Relaxed surfaces of Co2Zn11 (I-43m)

Miller indices refer to the conventional cell with roughly a = 8.8 Å. A slab's termination, or an adsorbate's site, needn't be the most stable one. Unless it was free, the lattice is the bulk crystal's, which may come from another functional.

A (110) slab (8 Co and 44 Zn atoms, net moment 9.4 μB), relaxed in r2SCAN:
52
Lattice="7.653 0 0 -2.551 7.2153 0 0 0 25.1407" pbc="T T F"
Zn 2.825 3.995 6.982
Zn 3.138 1.433 7.224
Zn 0.305 3.436 7.224
Zn 5.758 1.2 7.261
Zn -0.788 5.828 7.261
Zn 5.31 3.688 7.523
Co 4.251 6.012 7.546
Zn 1.708 6.235 7.523
Zn 0.583 0.825 7.753
Zn 1.776 2.511 9.319
Co 6.751 2.544 9.378
Co 0.149 7.213 9.378
Zn 4.281 2.031 9.541
Zn 3.253 4.6 9.546
Zn 0.488 4.714 9.541
Zn 5.697 5.441 9.467
Zn 3.231 7.185 9.467
Zn 0.44 0.623 10.41
Zn 5.395 3.685 11.246
Zn 1.676 6.315 11.246
Co 4.235 5.989 11.51
Zn 2.703 1.337 11.591
Zn 0.36 2.994 11.591
Zn 5.857 1.233 11.676
Zn -0.79 5.933 11.676
Zn 2.835 4.01 12.055
Zn 0.284 0.402 13.086
Zn 4.312 2.325 13.464
Zn 0.755 4.841 13.464
Zn 5.254 4.945 13.549
Zn 2.911 6.601 13.549
Co 1.684 2.381 13.63
Zn 2.844 0.078 13.895
Zn -0.875 2.707 13.895
Zn 2.991 4.23 14.731
Zn 0.702 0.993 15.595
Zn 5.59 1.106 15.6
Zn -0.821 5.639 15.6
Zn 3.146 1.833 15.673
Zn 0.68 3.577 15.673
Co 5.251 3.605 15.763
Zn 4.327 6.119 15.822
Co 1.649 6.152 15.763
Zn 3.134 4.433 17.388
Zn 2.759 0.081 17.618
Co 1.7 2.404 17.594
Zn -0.843 2.628 17.618
Zn 4.314 2.221 17.88
Zn 0.656 4.808 17.88
Zn 5.689 5.041 17.917
Zn 2.856 7.044 17.917
Zn 0.274 0.387 18.159

A (100) slab (12 Co and 66 Zn atoms, net moment 12.9 μB), relaxed in r2SCAN:
78
Lattice="8.8369 0 0 0 8.8369 0 0 0 27.2754" pbc="T T F"
Zn 8.707 3.17 7.202
Zn 0.13 5.667 7.202
Zn 7.899 0.828 7.498
Zn 0.938 8.009 7.498
Zn 6.247 2.685 7.598
Zn 2.59 6.152 7.598
Zn 4.418 4.418 8.381
Co 1.359 1.413 8.524
Co 7.478 7.424 8.524
Zn 1.855 3.839 8.603
Zn 6.982 4.998 8.603
Zn 3.779 1.848 8.707
Zn 5.058 6.989 8.707
Zn 6.061 0.503 9.329
Zn 2.776 8.334 9.329
Zn 8.353 2.651 9.726
Zn 0.484 6.186 9.726
Co 5.865 2.943 9.962
Co 2.972 5.894 9.962
Zn 0 0 10.073
Zn 3.476 3.519 10.649
Zn 5.361 5.318 10.649
Zn 1.731 1.653 10.998
Zn 7.106 7.184 10.998
Zn 4.466 1.267 11.375
Zn 1.276 4.445 11.424
Zn 7.561 4.392 11.424
Zn 4.37 7.57 11.375
Zn 7.076 1.664 11.762
Zn 1.761 7.173 11.762
Zn 5.364 3.468 12.454
Zn 3.473 5.369 12.454
Zn 0 0 12.662
Co 2.853 2.853 12.997
Co 5.984 5.984 12.997
Zn 2.744 0.371 13.097
Zn 0.35 2.718 13.079
Zn 8.487 6.118 13.079
Zn 6.093 8.466 13.097
Zn 4.789 1.674 14.178
Zn 7.137 4.069 14.196
Zn 1.7 4.768 14.196
Zn 4.048 7.163 14.178
Co 7.272 1.566 14.278
Co 1.565 7.271 14.278
Zn 4.418 4.418 14.614
Zn 0.95 0.946 14.821
Zn 7.887 7.891 14.821
Zn 2.754 2.658 15.513
Zn 6.083 6.179 15.513
Zn 3.152 0.048 15.901
Zn 0.026 3.143 15.852
Zn 8.811 5.694 15.852
Zn 5.685 8.789 15.901
Zn 6.071 2.688 16.278
Zn 2.766 6.149 16.278
Zn 7.937 0.942 16.627
Zn 0.9 7.895 16.627
Zn 4.418 4.418 17.203
Co 1.476 1.447 17.313
Co 7.361 7.39 17.313
Zn 1.768 3.935 17.549
Zn 7.069 4.902 17.549
Zn 3.916 1.643 17.946
Zn 4.921 7.194 17.946
Zn 6.266 0.639 18.568
Zn 2.571 8.197 18.568
Zn 8.257 2.564 18.673
Zn 0.58 6.273 18.673
Co 5.831 3.059 18.752
Co 3.006 5.778 18.752
Zn 0 0 18.895
Zn 1.733 1.829 19.677
Zn 7.104 7.008 19.677
Zn 3.591 3.481 19.778
Zn 5.246 5.356 19.778
Zn 1.248 4.289 20.073
Zn 7.589 4.548 20.073

A (211) slab (12 Co and 66 Zn atoms, net moment 13 μB), relaxed in r2SCAN with the first 32 atoms held:
78
Lattice="7.653 0 0 0 12.4973 0 0 0 24.6334" pbc="T T F"
Zn 0.739 0 10.39
Zn 5.421 0 10.408
Zn 2.87 4.045 10.618
Zn 5.841 4.029 10.627
Zn 2.87 8.453 10.618
Zn 5.841 8.468 10.627
Zn 4.297 6.249 11.203
Zn 3.079 0 11.459
Co 1.67 2.159 11.707
Zn 4.363 2.219 11.672
Co 1.67 10.339 11.707
Zn 4.363 10.278 11.672
Co 6.772 6.249 11.838
Zn 1.812 6.249 11.908
Zn 6.848 1.609 12.024
Zn 6.848 10.889 12.024
Zn 0.243 4.045 12.475
Zn 0.243 8.453 12.475
Zn 0.966 0 12.953
Co 5.195 0 12.953
Zn 5.345 4.64 13.087
Zn 5.345 7.857 13.087
Zn 2.794 3.813 13.297
Zn 2.794 8.685 13.297
Zn 3.079 1.294 13.7
Zn 3.079 11.203 13.7
Zn 0.319 6.249 14.016
Zn 3.29 6.249 13.998
Zn 0.739 2.219 14.234
Zn 5.421 2.204 14.225
Zn 0.739 10.278 14.234
Zn 5.421 10.293 14.225
Zn 3.129 2.15 7.207
Zn 3.129 10.347 7.207
Zn 0.461 2.193 7.254
Zn 0.461 10.305 7.254
Zn 1.761 0 7.44
Zn 0.328 6.249 7.705
Zn 1.826 4.279 7.846
Zn 1.826 8.218 7.846
Zn 6.875 0 8.13
Co 4.207 0 8.187
Zn 5.48 2.12 8.18
Co 6.84 4.121 8.197
Zn 4.284 4.421 8.227
Zn 4.284 8.076 8.227
Co 6.84 8.377 8.197
Zn 5.48 10.378 8.18
Zn 5.803 6.249 9.121
Co 2.764 6.249 9.233
Zn 2.837 1.562 9.587
Zn 2.837 10.935 9.587
Zn 0.19 2.455 9.791
Zn 0.19 10.043 9.791
Zn 0.536 4.986 10.081
Zn 0.536 7.512 10.081
Zn 6.88 0 14.742
Zn 5.594 6.249 15.02
Zn 4.439 0 15.332
Zn 6.945 3.963 15.409
Co 4.209 4.089 15.398
Co 4.209 8.409 15.398
Zn 6.945 8.535 15.409
Co 1.694 0 15.521
Zn 1.756 4.577 15.748
Zn 1.756 7.92 15.748
Zn 2.771 2.22 16.138
Zn 2.771 10.277 16.138
Co 0.033 6.249 16.472
Zn 3.451 6.249 16.604
Zn 0.147 1.45 16.768
Zn 0.147 11.047 16.768
Zn 5.317 2.388 16.896
Zn 5.317 10.109 16.896
Zn 5.645 4.987 17.307
Zn 5.645 7.51 17.307
Zn 3.159 0 17.457
Zn 5.799 0 17.561

A (310) slab (16 Co and 88 Zn atoms, net moment 17.5 μB), relaxed in r2SCAN with the first 40 atoms held:
104
Lattice="8.8369 0 0 -4.4185 13.9724 0 0 0 26.1045" pbc="T T F"
Zn 4.839 4.5 10.873
Co 7.311 4.624 11.122
Co -2.892 9.247 11.223
Zn 0 0.183 11.25
Zn -0.421 8.999 11.347
Zn -3.503 11.757 11.415
Zn -1.723 13.602 11.51
Zn 2.696 3.164 11.8
Zn 0.915 5.01 11.895
Zn 3.998 7.768 11.963
Zn 0 2.611 12.06
Co 1.526 7.52 12.087
Co 2.892 12.143 12.188
Zn 0.421 12.267 12.437
Zn -0.915 6.746 12.474
Zn 6.141 2.898 12.599
Zn 1.723 9.926 12.682
Zn 4.418 0.993 12.869
Zn -1.723 10.725 12.948
Zn 3.139 5.589 13.052
Zn 5.698 5.589 13.052
Zn 7.114 0.453 13.156
Zn 4.418 10.185 13.235
Zn 1.723 1.252 13.422
Zn 6.141 8.28 13.506
Zn -0.915 4.432 13.631
Zn -3.998 12.883 13.668
Co -1.526 13.007 13.916
Co 1.526 3.658 14.018
Zn 0 8.567 14.045
Zn 3.998 3.41 14.142
Zn 0.915 6.168 14.21
Zn 2.696 8.014 14.304
Zn 2.696 11.548 14.595
Zn 0.915 13.394 14.689
Zn -0.421 2.179 14.757
Co 5.945 1.931 14.881
Zn 0 10.995 14.854
Co -1.526 6.554 14.983
Zn 4.839 6.678 15.231
Zn 1.76 0.107 7.277
Zn 4.362 12.082 7.441
Zn -1.716 11.447 7.73
Zn 3.477 1.756 7.77
Zn 1.757 12.568 7.839
Zn 0.46 10.255 7.93
Zn 5.337 3.387 8.175
Co 2.849 10.311 8.42
Zn 8.165 0.525 8.455
Co 5.785 0.98 8.513
Zn 4.48 5.683 8.57
Zn 6.947 5.16 8.795
Zn -1.436 8.751 8.997
Zn 5.293 10.334 9.027
Zn -0.503 13.394 8.965
Zn 4.161 8.093 9.151
Co -2.985 12.985 9.341
Co 3.005 3.671 9.392
Zn 1.6 1.56 9.629
Zn 0.552 3.982 9.622
Zn 1.554 8.47 9.56
Zn 3.456 12.321 9.8
Zn 7.156 2.501 9.894
Zn -0.104 6.596 10.027
Zn 2.531 6.045 10.13
Zn 1.234 11.139 10.312
Zn -1.304 11.217 10.341
Zn 4.361 1.808 10.41
Zn 6.106 6.894 10.556
Zn 3.463 9.931 10.837
Zn 1.671 13.932 10.754
Zn 3.471 1.23 15.259
Zn -2.767 11.257 15.392
Zn 6.114 4.29 15.617
Zn 4.387 9.345 15.728
Zn 1.251 0.02 15.793
Zn 3.126 13.915 15.777
Zn 2.516 5.122 15.935
Zn -1.79 8.808 15.906
Zn -0.113 4.547 16.066
Zn 1.761 9.695 16.217
Zn -0.921 12.8 16.331
Zn 1.545 2.684 16.555
Zn 0.494 7.11 16.606
Co 2.98 7.504 16.747
Co 1.483 12.141 16.771
Zn 4.127 3.068 16.939
Zn 5.325 0.858 17.073
Zn 7.444 2.404 17.125
Zn 3.958 11.716 17.188
Zn -1.828 6.04 17.38
Zn 4.459 5.464 17.479
Co -2.983 10.153 17.632
Co 2.87 0.849 17.673
Zn -0.556 10.666 17.717
Zn 5.257 7.726 17.966
Zn 0.475 0.864 18.178
Zn -2.613 12.543 18.265
Zn -1.214 8.351 18.388
Zn 3.595 9.461 18.435
Zn 2.709 13.659 18.402
Zn 1.282 8.566 18.511
Zn 0.015 13.102 18.669
Zn 1.75 11.045 18.892
